Relaxed point defects in Mg3V2O8 (Cmce)

Each is one defect in a periodic cell, named by the atoms that it adds and removes. Nearby atoms may have rearranged, and its site needn't be the most stable one. Unless it was free, the lattice is the bulk crystal's, which may come from another functional.

P in place of one O atom (Mg18O47PV12, charge +3), loosely relaxed in r2SCAN:
78
Lattice="6.0315 0 -8.2917 -3.0157 -5.7188 -8.2917 -3.0157 5.7188 -8.2917" pbc="T T T"
O 1.373 1.221 -20.835
V -0.003 1.316 -19.833
O 0.029 -2.802 -18.67
O -3.022 0.004 -18.716
Mg -1.551 -1.457 -18.575
O -0.004 -0.035 -18.65
Mg 1.629 -1.445 -18.425
V -3.037 1.403 -17.577
O 1.388 -4.318 -16.629
O -1.689 -1.294 -16.559
Mg -0.049 0.068 -16.584
O -1.65 1.396 -16.597
O 1.641 1.355 -16.613
O 1.438 4.451 -16.634
O 1.581 -1.342 -16.469
V 3.025 -1.393 -15.562
V -3.092 -1.318 -15.578
O 0.065 2.934 -14.753
O 3.025 -2.905 -14.701
Mg 1.356 -3.966 -14.57
Mg 1.479 1.48 -14.551
O 3.032 0.041 -14.492
O -3.06 0.082 -14.459
O -0.032 0.103 -14.547
Mg -1.464 1.621 -14.515
Mg -4.381 1.712 -14.538
O -0.118 -2.745 -14.361
O -2.919 2.969 -14.353
O 2.933 2.888 -14.268
P 2.493 4.434 -13.905
V -0.064 -1.306 -13.437
O 1.654 -4.489 -12.592
Mg -0.057 -5.639 -12.461
O -1.69 -4.304 -12.469
O 1.347 -1.309 -12.474
Mg 3.007 -0.098 -12.489
O 4.472 1.5 -12.456
O 1.654 4.219 -12.533
O -1.575 4.424 -12.457
O -1.423 -1.317 -12.423
Mg -2.978 0.028 -12.423
O -1.276 1.373 -12.439
O 1.583 1.467 -12.415
V 3.363 3.125 -12.338
O -4.391 -1.564 -12.169
V 0.099 1.417 -11.451
O 3.011 -2.9 -10.709
O 0.046 2.866 -10.553
O -2.977 -2.939 -10.445
Mg 1.506 -1.579 -10.401
Mg 4.533 -1.604 -10.42
Mg -1.48 -1.519 -10.379
O -2.971 -0.016 -10.382
O 0.052 0.005 -10.361
O 3.045 -0.011 -10.415
Mg -1.493 4.163 -10.388
O -0.011 -2.863 -10.19
O -2.996 2.853 -10.23
V 3.036 1.397 -9.363
V -2.994 1.41 -9.301
Mg -3.02 -5.598 -8.494
O 1.671 1.418 -8.383
O -1.418 -4.348 -8.273
O -1.651 -1.334 -8.286
O 1.658 -1.302 -8.341
Mg 0.016 0.013 -8.33
O -1.594 1.377 -8.333
O -1.489 4.454 -8.263
V 3.042 -1.319 -7.356
O -0.092 2.926 -6.411
O 0.023 0.105 -6.287
Mg -1.516 1.515 -6.325
Mg 1.445 1.635 -6.271
O 3.019 0.102 -6.232
V 0.065 -1.296 -5.162
O -1.339 -1.277 -4.189
V -0.029 1.435 -3.175
O -0.004 -0.002 -2.16

P in place of one O atom (Mg18O47PV12, charge +2, atomic moments summing to 0.9 μB), loosely relaxed in r2SCAN:
78
Lattice="6.0315 0 -8.2917 -3.0157 -5.7188 -8.2917 -3.0157 5.7188 -8.2917" pbc="T T T"
O 0.059 0.101 -22.823
V 0.013 -1.314 -21.716
O 1.388 -1.17 -20.704
V -0.249 1.451 -19.4
Mg -1.535 -1.587 -18.666
Mg 1.487 -1.561 -18.663
O -2.997 -0.037 -18.732
O -0.009 -2.87 -18.495
O -0.024 -0.065 -18.521
V -3.014 1.362 -17.618
O 1.388 -4.376 -16.599
O -1.659 -1.398 -16.594
O 1.647 -1.375 -16.568
O -1.65 1.298 -16.604
O 1.597 1.294 -16.562
Mg 3.012 5.707 -16.579
Mg -0.026 -0.117 -16.51
O 1.441 4.366 -16.515
V -3.057 -1.406 -15.634
V 3.037 -1.389 -15.581
Mg -4.427 1.554 -14.762
O 3.094 -2.862 -14.698
O -0.003 2.884 -14.699
Mg 1.556 -4.152 -14.515
O -3.026 0.025 -14.534
O 0.007 0.018 -14.517
O 3.038 0.017 -14.459
Mg -1.49 1.552 -14.534
Mg 1.511 1.592 -14.493
O -2.972 2.903 -14.439
O 0.047 -2.845 -14.333
O 3.056 2.903 -14.263
V 0.045 -1.398 -13.424
Mg 0.036 -5.7 -12.461
Mg -2.867 -0.186 -12.546
O -1.385 1.293 -12.47
O -1.587 4.345 -12.477
O -1.632 -4.405 -12.43
O 1.687 -4.319 -12.413
O -1.34 -1.433 -12.426
O 1.427 -1.349 -12.423
Mg 2.904 0.065 -12.424
O 1.371 1.381 -12.438
O 1.643 4.412 -12.444
P -4.132 2.256 -11.952
V -0.023 1.376 -11.455
O -3.066 -2.922 -10.612
O -0.071 2.842 -10.565
O -3.316 2.63 -10.537
Mg -1.521 -1.62 -10.362
O -3.049 -0.067 -10.445
O 2.984 -0.002 -10.408
Mg -1.509 4.202 -10.411
O 2.894 -2.787 -10.285
Mg 1.436 -1.455 -10.343
O -0.037 -0.026 -10.338
O 0.018 -2.882 -10.195
Mg 4.396 -1.412 -10.19
V -3.066 1.25 -9.255
V 3.007 1.407 -9.278
O -1.441 -4.397 -8.418
O -1.636 -1.308 -8.319
O 1.647 -1.286 -8.272
Mg 0.001 0.048 -8.322
O -1.66 1.396 -8.339
O 1.614 1.393 -8.305
O -1.433 4.323 -8.35
V 3.021 -1.36 -7.275
O -0.018 2.886 -6.396
O 0.002 0.086 -6.33
O 3.036 0.056 -6.18
Mg -1.51 1.546 -6.215
Mg 1.525 1.579 -6.238
V 0.097 -1.32 -5.237
O -1.363 1.105 -4.172
O -1.377 -1.914 -4.056
V 0.001 1.302 -3.157
O -0.024 -0.132 -2.049

P in place of one O atom (Mg18O47PV12, atomic moments summing to 0.9 μB), loosely relaxed in r2SCAN:
78
Lattice="6.0315 0 -8.2917 -3.0157 -5.7188 -8.2917 -3.0157 5.7188 -8.2917" pbc="T T T"
O 0.02 0.07 -22.847
V 0.024 -1.324 -21.729
O 1.406 -1.144 -20.725
P 1.526 2.08 -20.627
V -0.266 1.45 -19.508
Mg -1.488 -1.557 -18.65
Mg 1.505 -1.497 -18.669
O -2.998 -0.041 -18.693
O -0.022 -0.078 -18.566
O 0.028 -2.878 -18.496
V -3.018 1.379 -17.621
O 1.388 -4.371 -16.578
O -1.61 -1.378 -16.579
O 1.643 -1.335 -16.598
Mg 0.009 -0.035 -16.562
O -1.649 1.32 -16.612
O 1.629 1.336 -16.566
O 1.404 4.389 -16.535
V -3 -1.389 -15.598
V 3.034 -1.366 -15.613
O 3.025 -2.852 -14.776
Mg -4.443 1.576 -14.777
O 0.023 2.877 -14.704
O -2.986 0.037 -14.514
O 0.013 0.038 -14.539
Mg -1.491 1.576 -14.537
Mg 1.54 1.574 -14.511
O -2.96 2.895 -14.495
Mg 1.532 -4.16 -14.45
O 3.033 0.012 -14.447
O 0.011 -2.829 -14.342
O 3.077 2.891 -14.272
V 0.023 -1.377 -13.44
Mg -2.883 -0.036 -12.476
O -1.344 1.351 -12.46
O -1.646 -4.385 -12.429
O 1.479 -4.352 -12.405
O -1.358 -1.366 -12.437
O 1.408 -1.342 -12.439
Mg 2.949 0.017 -12.426
O 1.408 1.367 -12.439
O -1.533 4.345 -12.39
O 1.661 4.397 -12.449
Mg -0.007 5.709 -12.436
V 0.019 1.394 -11.446
O -3.064 -2.881 -10.613
O 0.015 2.846 -10.54
O 2.859 -2.804 -10.365
Mg -1.531 -1.57 -10.364
O -2.973 -0.033 -10.408
O 3.03 -0.034 -10.407
Mg -1.491 4.176 -10.357
Mg 1.446 -1.46 -10.346
O -0.008 -0.013 -10.331
O -0.006 -2.861 -10.197
Mg 4.479 -1.574 -10.242
O -2.989 2.883 -10.063
V -3.015 1.365 -9.271
V 3.033 1.389 -9.291
O -1.448 -4.387 -8.426
O -1.614 -1.346 -8.318
O 1.633 -1.306 -8.283
Mg -0.007 0.022 -8.29
Mg 6.009 -0.015 -8.299
O -1.636 1.337 -8.278
O 1.637 1.371 -8.317
O -1.378 4.386 -8.285
V 3.008 -1.363 -7.282
O 0.003 2.886 -6.379
O 0.015 0.088 -6.308
O 3.013 0.039 -6.179
Mg -1.481 1.518 -6.212
Mg 1.512 1.551 -6.235
V 0.148 -1.364 -5.193
O -1.389 1.163 -4.159
O -1.332 -1.959 -4.04
V -0.012 1.334 -3.153
O -0.022 -0.069 -2.045

Ga in place of one V atom (GaMg18O48V11, charge -2), relaxed in r2SCAN:
78
Lattice="6.0315 0 -8.2917 -3.0157 -5.7188 -8.2917 -3.0157 5.7188 -8.2917" pbc="T T T"
O 0.002 0.002 -22.854
V -0.001 -1.382 -21.719
O 1.394 -1.395 -20.745
Ga 0.003 1.389 -19.769
Mg -1.462 -1.505 -18.665
Mg 1.462 -1.503 -18.664
O -3.047 -0.035 -18.669
O 0.001 -0.139 -18.576
O 0.004 -2.909 -18.461
V -3.033 1.378 -17.567
Mg 3.006 -5.712 -16.573
O -1.638 -1.365 -16.572
O 1.645 -1.347 -16.564
Mg -0.002 0.037 -16.638
O -1.65 1.348 -16.575
O 1.659 1.348 -16.569
O 1.392 4.39 -16.569
O 1.386 -4.369 -16.545
V -3.021 -1.392 -15.591
V 3.031 -1.376 -15.589
O 3.026 -2.84 -14.712
O 0 2.852 -14.711
O 0 0.045 -14.575
O -2.977 0.009 -14.495
O 3.024 0.032 -14.461
Mg -1.509 1.539 -14.515
Mg 1.515 1.545 -14.508
Mg 1.515 -4.166 -14.427
O -0.034 -2.817 -14.363
Mg -4.527 1.546 -14.425
O -2.983 2.903 -14.356
O 3.018 2.864 -14.335
V -0.031 -1.365 -13.453
O 1.496 -4.378 -12.506
O 1.356 -1.321 -12.469
O -4.507 1.338 -12.504
O 1.62 4.324 -12.453
Mg 0.055 -5.662 -12.425
O -1.671 -4.369 -12.435
O -1.415 -1.329 -12.449
Mg 3.016 -0.033 -12.426
Mg -3.07 0.053 -12.429
O -1.344 1.349 -12.44
O 1.414 1.345 -12.439
O -1.599 4.388 -12.437
V 0.031 1.381 -11.44
O -3.046 -2.86 -10.551
O 0.028 2.856 -10.555
O 3.018 -2.813 -10.473
Mg 1.53 -1.633 -10.377
Mg 4.497 -1.624 -10.363
Mg -1.524 -1.536 -10.377
O -2.986 -0.036 -10.383
O 3.017 -0.003 -10.394
Mg -1.49 4.187 -10.366
O 0.013 -0.035 -10.336
O -0.052 -2.868 -10.156
O -2.968 2.855 -10.157
V -3.004 1.378 -9.287
V 3.017 1.368 -9.259
O -1.395 -4.377 -8.266
O -1.612 -1.342 -8.295
O 1.61 -1.339 -8.288
Mg 0.01 -0.007 -8.298
O -1.614 1.334 -8.292
O 1.605 1.346 -8.286
O -1.397 4.373 -8.293
V 3.006 -1.391 -7.31
O -0.008 2.855 -6.403
O -0.002 0.041 -6.258
O 2.968 0.002 -6.204
Mg -1.514 1.543 -6.214
Mg 1.506 1.541 -6.221
V 0.03 -1.371 -5.143
O -1.357 -1.323 -4.161
O -1.413 1.345 -4.14
V -0.03 1.383 -3.143
O -0.015 -0.028 -2.031

Ga in place of one V atom (GaMg18O48V11, atomic moments summing to 1.7 μB), loosely relaxed in r2SCAN:
78
Lattice="6.0315 0 -8.2917 -3.0157 -5.7188 -8.2917 -3.0157 5.7188 -8.2917" pbc="T T T"
O 0.001 0.052 -22.885
V -0.001 -1.31 -21.75
O 1.455 1.215 -20.8
O 1.392 -1.213 -20.747
Ga 0 1.317 -19.579
O -3.035 -0.034 -18.69
Mg -1.487 -1.528 -18.631
Mg 1.489 -1.529 -18.625
O -0.002 -2.907 -18.5
O 0.003 -0.177 -18.524
V -3.017 1.375 -17.584
O 1.394 -4.362 -16.597
O -1.638 -1.379 -16.553
Mg 0.002 -0.018 -16.576
O -1.636 1.334 -16.589
O 1.641 1.341 -16.572
O 1.394 4.389 -16.575
O 1.653 -1.366 -16.539
V -3.029 -1.385 -15.584
V 3.039 -1.38 -15.565
O 3.031 -2.852 -14.672
O 0.01 2.869 -14.701
Mg 1.498 -4.166 -14.553
O -2.993 0.03 -14.484
O 0.005 0.03 -14.545
O 3.022 0.047 -14.462
Mg -4.504 1.544 -14.547
Mg 1.51 1.545 -14.508
Mg -1.497 1.552 -14.523
O 0 -2.858 -14.309
O -3.013 2.862 -14.313
O 3.015 2.915 -14.275
V 0.001 -1.377 -13.434
O 1.563 -4.506 -12.513
O -1.662 -4.364 -12.45
O 1.621 4.507 -12.456
O -1.375 -1.354 -12.427
O 1.385 -1.348 -12.449
Mg -2.925 0.006 -12.43
Mg 3.015 -0.01 -12.427
O -1.355 1.354 -12.444
O 1.408 1.355 -12.439
O -1.638 4.363 -12.431
V 0.026 1.383 -11.442
O -3.037 -2.855 -10.569
O 0.022 2.862 -10.569
O 3.015 -2.804 -10.525
Mg 1.525 -1.566 -10.362
Mg 4.505 -1.569 -10.363
O -2.994 -0.033 -10.387
O 3.012 -0.015 -10.4
Mg -1.507 4.161 -10.356
Mg -1.508 -1.556 -10.349
O 0.011 -0.029 -10.335
O -0.003 -2.884 -10.199
O -3.011 2.835 -10.186
V -3.011 1.376 -9.278
V 3.007 1.375 -9.285
O -1.398 -4.364 -8.311
O -1.612 -1.348 -8.278
O 1.614 -1.343 -8.287
Mg 0.005 0.007 -8.296
O -1.623 1.352 -8.284
O 1.612 1.355 -8.295
O -1.402 4.381 -8.289
V 3.01 -1.383 -7.312
O -0.024 2.872 -6.385
O -0.006 0.03 -6.255
O 2.986 0.022 -6.201
Mg -1.514 1.541 -6.214
Mg 1.494 1.557 -6.236
V 0 -1.377 -5.145
O -1.384 -1.348 -4.158
Mg 2.924 0.004 -4.149
O -1.413 1.358 -4.147
V -0.027 1.388 -3.157
O -0.015 -0.031 -2.057
Mg -0.007 0.022 -0.039

Ga in place of one V atom (GaMg18O48V11, charge +2, atomic moments summing to 1.7 μB), loosely relaxed in r2SCAN:
78
Lattice="6.0315 0 -8.2917 -3.0157 -5.7188 -8.2917 -3.0157 5.7188 -8.2917" pbc="T T T"
O -0.034 0.15 -22.855
V -0.046 -1.235 -21.707
O 1.346 -1.156 -20.719
O 0.297 1.584 -20.469
O -3.064 0 -18.767
Mg -1.541 -1.493 -18.684
Mg 1.486 -1.515 -18.682
O -0.046 -2.871 -18.465
O -0.019 -0.323 -18.097
Ga -0.017 1.412 -17.675
O 1.383 -4.362 -16.702
O -1.646 1.413 -16.667
O -1.9 -1.488 -16.617
O 1.847 -1.483 -16.61
O 1.593 1.424 -16.644
O 1.358 4.407 -16.592
Mg -0.028 -1.228 -16.24
V -3.214 -1.404 -15.573
V 3.16 -1.383 -15.565
Mg 1.483 -4.115 -14.754
O -0.022 2.882 -14.751
O 3.055 -2.846 -14.667
Mg -4.496 1.557 -14.703
O -0.014 -0.045 -14.587
Mg -1.513 1.533 -14.576
Mg 1.486 1.561 -14.564
O 0.005 -2.751 -14.524
O -3.07 0.057 -14.521
O 3.007 0.079 -14.522
O -3.035 2.865 -14.385
O 2.955 2.983 -14.247
V 0.015 -1.38 -13.414
O -1.635 -4.374 -12.478
O 1.411 -1.422 -12.46
Mg -2.93 -0.092 -12.499
Mg 2.996 0.008 -12.484
O -1.404 1.3 -12.502
O 1.353 1.317 -12.501
O -4.518 1.59 -12.491
O -1.708 4.306 -12.455
O -1.374 -1.406 -12.447
O 1.597 4.649 -12.408
V -0.022 1.385 -11.496
O -3.033 -2.847 -10.62
O -0.026 2.876 -10.645
O 2.972 -0.028 -10.467
Mg -1.521 -1.537 -10.353
Mg 1.507 -1.535 -10.377
Mg 4.486 -1.54 -10.425
O -3.006 -0.003 -10.444
O -0.008 -0.014 -10.368
Mg -1.552 4.165 -10.374
O -0.025 -2.883 -10.276
O 2.994 -2.823 -10.342
O -3.03 2.825 -10.241
V -0.065 -4.325 -9.386
V 2.968 1.351 -9.351
V -2.985 1.392 -9.337
O -1.447 -4.37 -8.414
Mg 5.963 0.003 -8.36
O -1.506 -1.356 -8.286
O 1.624 -1.298 -8.288
Mg 0.02 0.044 -8.313
O -1.635 1.372 -8.32
O 1.619 1.372 -8.3
O -1.568 4.353 -8.29
V 3.004 -1.332 -7.301
O -0.021 0.039 -6.267
O -0.093 2.888 -6.345
O 3.036 0.112 -6.183
Mg -1.57 1.577 -6.202
Mg 1.464 1.582 -6.231
V -0.053 -1.389 -5.19
O -1.447 -1.356 -4.21
Mg 2.807 -0.147 -4.218
O -1.423 1.361 -4.16
V -0.025 1.391 -3.194
O -0.036 -0.033 -2.098

Ga in place of one V atom (GaMg18O48V11, charge +4), loosely relaxed in r2SCAN:
78
Lattice="6.0315 0 -8.2917 -3.0157 -5.7188 -8.2917 -3.0157 5.7188 -8.2917" pbc="T T T"
O -0.032 0.195 -22.828
V -0.033 -1.194 -21.685
O 1.35 -1.037 -20.696
O 1.281 2.49 -20.624
O -3.059 -0.018 -18.759
O -0.033 2.753 -18.775
Mg -1.543 -1.541 -18.686
Mg 1.482 -1.537 -18.703
O -0.028 -0.409 -18.079
Ga -0.008 1.269 -17.546
O 1.387 -4.389 -16.727
O -1.642 1.445 -16.657
O -1.923 -1.502 -16.601
O 1.866 -1.5 -16.649
O 1.604 1.457 -16.635
O 1.373 4.363 -16.589
Mg -0.024 -1.382 -16.23
V 3.168 -1.381 -15.595
V -3.215 -1.412 -15.534
Mg 1.492 -4.111 -14.768
O -0.041 2.878 -14.756
O 3.066 -2.834 -14.682
Mg -4.504 1.56 -14.735
O -0.012 -0.07 -14.615
Mg -1.491 1.477 -14.576
Mg 1.5 1.592 -14.561
O 0.02 -2.761 -14.545
O -3.085 0.085 -14.502
O 3.024 0.068 -14.527
O -3.011 2.885 -14.373
O 2.986 2.997 -14.186
V 0.02 -1.387 -13.43
O -1.595 -4.405 -12.482
O 4.472 -1.68 -12.46
O -1.355 -1.439 -12.453
O 1.41 -1.414 -12.465
Mg -2.875 -0.139 -12.501
Mg 2.894 0.026 -12.495
O -1.428 1.307 -12.516
O 1.329 1.331 -12.518
O -1.718 4.307 -12.495
Mg -0.163 5.572 -12.511
O 1.612 4.661 -12.393
O 3.033 -3.454 -11.891
V -0.045 1.388 -11.512
O -3.071 -2.888 -10.711
O -0.039 2.869 -10.652
O 2.993 -0.107 -10.488
Mg -1.538 -1.581 -10.354
Mg 1.437 -1.484 -10.41
O -2.998 0.005 -10.446
O -0.024 -0.015 -10.392
O -0.01 -2.906 -10.313
Mg 4.54 -1.465 -10.309
Mg -1.516 4.15 -10.302
O -3.029 2.839 -10.234
O 2.977 2.785 -10.231
V -0.06 -4.335 -9.401
V 2.98 1.312 -9.38
V -2.964 1.392 -9.346
O -1.446 -4.363 -8.438
O 1.655 -1.336 -8.354
Mg 0.027 0.053 -8.363
O -1.481 -1.368 -8.295
Mg 5.982 -0.003 -8.321
O -1.62 1.374 -8.327
O 1.638 1.362 -8.323
O -1.576 4.337 -8.234
V 3 -1.343 -7.309
O 0.053 -0.013 -6.316
O -0.083 2.875 -6.302
O 3.039 0.091 -6.201
Mg -1.585 1.591 -6.214
Mg 1.492 1.595 -6.25
V -0.006 -1.377 -5.243
O -1.334 1.018 -4.228
V 0.022 1.317 -3.209
O 0.022 -0.074 -2.081

Ga in place of one V atom (GaMg18O48V11, charge +1, atomic moments summing to 0.9 μB), loosely relaxed in r2SCAN:
78
Lattice="6.0315 0 -8.2917 -3.0157 -5.7188 -8.2917 -3.0157 5.7188 -8.2917" pbc="T T T"
O -0.038 0.126 -22.855
V -0.044 -1.252 -21.704
O 1.359 -1.254 -20.739
O 0.36 1.269 -20.291
O -3.067 -0.005 -18.764
Mg 1.485 -1.552 -18.694
Mg -1.548 -1.525 -18.682
O -0.026 -0.394 -18.11
Ga 0.037 1.39 -18.028
O -1.598 1.391 -16.758
O 1.388 -4.342 -16.669
O 1.567 1.401 -16.728
O -1.893 -1.513 -16.607
O 1.837 -1.496 -16.605
O 1.363 4.43 -16.586
Mg -0.031 -1.113 -16.253
V -3.21 -1.405 -15.567
V 3.149 -1.38 -15.561
O -0.023 2.892 -14.752
Mg 1.498 -4.115 -14.697
O 3.043 -2.825 -14.646
O -0.021 -0.022 -14.583
Mg -1.511 1.533 -14.639
Mg -4.516 1.57 -14.576
Mg 1.472 1.563 -14.607
O 0 -2.751 -14.48
O -3.037 0.049 -14.533
O 2.987 0.089 -14.522
O -3.006 2.888 -14.422
O 2.938 2.974 -14.271
V -0.02 -1.363 -13.402
O -1.631 -4.371 -12.473
Mg -2.993 0.002 -12.473
Mg 2.983 0.007 -12.48
O -1.38 1.318 -12.521
O 1.36 1.34 -12.508
O -4.434 1.471 -12.549
Mg -0.194 5.566 -12.5
O -1.413 -1.375 -12.443
O 1.369 -1.376 -12.447
O -1.709 4.313 -12.45
O 1.59 4.606 -12.407
V -0.016 1.393 -11.505
O -3.026 -2.864 -10.599
O -0.036 2.879 -10.641
O 2.972 0.007 -10.46
Mg -1.531 -1.528 -10.353
Mg 1.479 -1.5 -10.355
Mg 4.489 -1.529 -10.435
O -3.004 -0.024 -10.423
O -0.022 0.001 -10.359
Mg -1.552 4.172 -10.368
O -0.041 -2.868 -10.265
O 2.964 -2.692 -10.341
O -3.027 2.832 -10.246
O 2.968 2.813 -10.207
V -0.057 -4.32 -9.373
V -2.982 1.392 -9.345
V 2.975 1.358 -9.326
O -1.408 -4.368 -8.347
O -1.511 -1.351 -8.277
O 1.614 -1.26 -8.266
Mg 5.982 0.029 -8.34
Mg 0.004 0.069 -8.304
O -1.648 1.377 -8.297
O 1.609 1.391 -8.29
O -1.565 4.352 -8.287
V 3.007 -1.324 -7.302
O -0.023 0.055 -6.261
O -0.096 2.886 -6.335
O 3.039 0.116 -6.17
Mg -1.579 1.585 -6.197
Mg 1.466 1.588 -6.227
V -0.045 -1.389 -5.199
O -1.443 -1.34 -4.23
O -1.42 1.36 -4.155
V -0.02 1.386 -3.19
O -0.032 -0.028 -2.085

Ga in place of one V atom (GaMg18O48V11, charge +3, atomic moments summing to 0.9 μB), loosely relaxed in r2SCAN:
78
Lattice="6.0315 0 -8.2917 -3.0157 -5.7188 -8.2917 -3.0157 5.7188 -8.2917" pbc="T T T"
O -0.05 0.17 -22.846
V -0.043 -1.21 -21.695
O 1.345 -1.074 -20.702
O 1.226 1.796 -20.585
O 0.027 1.97 -20.182
O -3.055 0.008 -18.762
O 0.018 2.704 -18.836
Mg -1.542 -1.514 -18.688
Mg 1.498 -1.529 -18.689
O -0.042 -2.901 -18.477
O -0.016 -0.378 -18.086
Ga -0.006 1.294 -17.53
O 1.381 -4.386 -16.722
O -1.629 1.451 -16.66
O 1.348 4.36 -16.659
O -1.912 -1.474 -16.616
O 1.86 -1.482 -16.622
O 1.598 1.466 -16.639
Mg -0.026 -1.362 -16.23
V -3.219 -1.398 -15.563
V 3.166 -1.38 -15.568
Mg 1.477 -4.12 -14.775
O -0.022 2.871 -14.775
O 3.042 -2.837 -14.661
Mg -4.523 1.56 -14.672
O -0.01 -0.069 -14.608
Mg -1.522 1.523 -14.561
Mg 1.5 1.57 -14.552
O 0.005 -2.764 -14.545
O -3.089 0.067 -14.502
O 3.016 0.093 -14.536
O -3.05 2.84 -14.346
O 2.969 3.003 -14.224
V 0.034 -1.389 -13.428
O -1.613 -4.373 -12.493
O 1.437 -1.439 -12.474
Mg -2.886 -0.132 -12.5
Mg 3.007 0.017 -12.503
O -1.406 1.294 -12.503
O 1.353 1.306 -12.502
O -1.705 4.303 -12.454
O -1.34 -1.42 -12.447
O 1.601 4.667 -12.4
V -0.024 1.384 -11.501
O -3.017 -2.834 -10.639
O -0.024 2.871 -10.648
Mg 4.563 -1.469 -10.458
O 2.984 -0.092 -10.486
Mg 1.462 -1.484 -10.424
O -2.995 0.015 -10.447
O -0.014 -0.015 -10.371
Mg -1.528 4.172 -10.365
O 0.001 -2.889 -10.295
Mg -1.512 -1.544 -10.342
O -3.019 2.841 -10.249
V -0.063 -4.322 -9.389
V 2.974 1.317 -9.375
V -2.967 1.406 -9.351
O -1.433 -4.362 -8.408
O 1.644 -1.355 -8.36
Mg 5.969 -0.005 -8.355
O -1.494 -1.366 -8.284
Mg 0.025 0.026 -8.316
O 1.633 1.345 -8.32
O -1.625 1.377 -8.333
O -1.573 4.352 -8.278
V 3.006 -1.353 -7.337
O -0.004 0.021 -6.277
O -0.084 2.89 -6.342
O 3.036 0.08 -6.219
Mg -1.561 1.585 -6.204
Mg 1.464 1.571 -6.243
V -0.047 -1.396 -5.187
O -1.45 -1.358 -4.205
Mg 2.812 -0.153 -4.235
O -1.403 1.354 -4.163
V 0.001 1.4 -3.207
O -0.001 -0.016 -2.097

Ag in place of one Mg atom (AgMg17O48V12, charge -1), relaxed in r2SCAN:
78
Lattice="6.0315 0 -8.2917 -3.0157 -5.7188 -8.2917 -3.0157 5.7188 -8.2917" pbc="T T T"
O 0.004 0.026 -22.644
V -0.003 -1.414 -21.651
O 1.413 -1.367 -20.689
O 1.413 1.36 -20.711
V 0.012 1.386 -19.737
O -3.012 -0.036 -18.695
Mg 1.506 -1.567 -18.646
Mg -1.526 -1.525 -18.635
O 0.018 -0.019 -18.622
O -0.038 -2.853 -18.502
V -2.924 1.407 -17.596
O 1.216 -4.279 -16.562
O -1.528 -1.353 -16.566
O 1.634 -1.347 -16.583
Mg 0.032 0.004 -16.582
O 1.635 1.348 -16.579
O -1.534 1.353 -16.597
O 1.223 4.278 -16.603
V -2.921 -1.403 -15.57
V 3.017 -1.392 -15.589
O 3.017 -2.876 -14.72
O -0.037 2.851 -14.661
Mg 1.506 -4.201 -14.508
O -3.004 0.036 -14.465
O 0.017 0.024 -14.539
O 3.011 0.019 -14.483
Mg -4.517 1.518 -14.509
Mg -1.521 1.525 -14.517
Mg 1.5 1.564 -14.506
O 0.014 -2.848 -14.311
O -3.022 2.864 -14.314
O 3.009 2.868 -14.326
V 0.015 -1.382 -13.424
O -1.602 -4.355 -12.478
O -1.627 4.362 -12.456
O 1.627 -4.361 -12.418
O -1.379 -1.341 -12.438
O 1.405 -1.343 -12.439
Mg -3.022 -0.014 -12.435
Mg 3.022 0.014 -12.44
O -1.405 1.343 -12.435
O 1.378 1.341 -12.436
O 1.601 4.355 -12.398
V -0.015 1.382 -11.451
O 3.022 -2.864 -10.561
O -0.015 2.849 -10.564
O -3.01 -2.868 -10.548
Mg -1.5 -1.564 -10.369
Mg 1.521 -1.524 -10.358
Mg 4.516 -1.517 -10.364
O -3.011 -0.02 -10.392
O 3.004 -0.036 -10.41
Mg -1.507 4.201 -10.367
O -0.018 -0.023 -10.336
O 0.037 -2.85 -10.214
O -3.017 2.876 -10.156
V -3.017 1.391 -9.286
V 2.919 1.404 -9.305
Ag -3.015 -5.713 -8.293
O -1.221 -4.276 -8.269
O 1.536 -1.352 -8.279
O -1.635 -1.348 -8.296
Mg -0.032 -0.004 -8.293
O -1.635 1.347 -8.292
O 1.526 1.354 -8.31
O -1.218 4.281 -8.313
V 2.925 -1.405 -7.279
O 0.037 2.853 -6.374
O -0.018 0.019 -6.254
O 3.011 0.037 -6.18
Mg 1.525 1.526 -6.24
Mg -1.507 1.567 -6.23
V -0.013 -1.386 -5.138
O -1.413 -1.36 -4.164
O -1.414 1.368 -4.187
Mg 3.015 0.001 -4.146
V 0.002 1.415 -3.225
O -0.006 -0.026 -2.232
